Computed properties of Sr2Ag2Ge (C2/c)

The starting structure is a guess, made by putting other elements into a known structure and scaling its cell.

Method
r2SCAN: meta-GGA DFT (our DFT code), gave the structure
PBEsol: plane-wave DFT (our DFT code), relaxed for itself
PET-OMat-S: machine-learned potential, relaxed for itself
LDA: plane-wave DFT (VASP), at the r2SCAN geometry

Computing times, on virtual CPUs of a shared AMD EPYC server
Method | k-points | One run
r2SCAN (our DFT code) | 6×6×4 | 98 s on 1 CPU
r2SCAN (VASP) | 6×6×4 | not given
PBEsol (our DFT code) | 6×6×4 | 73 s on 1 CPU
LDA (VASP) | 6×6×4 | not given
OFR2 (VASP) | 6×6×4 | not given
r2SCAN (VASP, second run) | 6×6×4 | not given
HSE12s (our DFT code) | 6×6×4 | 68 s on 8 CPUs
HSE06 (our DFT code) | 6×6×4 | 2.3 min on 8 CPUs
PET-OMat-S | n/a | under 1 s on 1 CPU
One run is the wall time to compute the 10-atom cell from scratch, at fixed geometry with those k-points, plus any analysis of its bands, orbitals and charges, which differs between methods.

The density of states is a broadened average over interpolated bands, and can be 20% or more from the value at the Fermi level itself.

Properties
Property | r2SCAN | PBEsol | PET-OMat-S | LDA
Formation energy (eV/atom) | −0.389 | −0.378 | −0.361 | n/a
Volume per atom (Å³) | 25.80 | 24.97 | 26.70 | n/a
Bulk modulus (GPa) | n/a | 47 | 40 | n/a
Density of states at E_F (states/eV per atom) | 0.19 | 0.26 | n/a | 0.26
Shear modulus (GPa) | n/a | 19 | 16 | n/a
Debye temperature from elasticity (K) | n/a | 203 | 185 | n/a
Highest phonon at Γ (cm⁻¹) | n/a | 151 | 136 | n/a

It has no band gap in r2SCAN. It has none in HSE12s or HSE06 either.

Stability
At 0 K, PBEsol finds no imaginary vibration at the zone centre.

Structure
The crystal is monoclinic (C2/c). Its primitive cell in fractional coordinates:
a, b, c = 5.938, 5.938, 8.677 Å; α, β, γ = 102.68°, 102.68°, 60.7°
Ge 0.3312 0.6688 0.75
Ge 0.6688 0.3312 0.25
Sr 0.0179 0.2864 0.6531
Sr 0.9821 0.7136 0.3469
Sr 0.7136 0.9821 0.8469
Sr 0.2864 0.0179 0.1531
Ag 0.7555 0.504 0.9943
Ag 0.2445 0.496 0.0057
Ag 0.496 0.2445 0.5057
Ag 0.504 0.7555 0.4943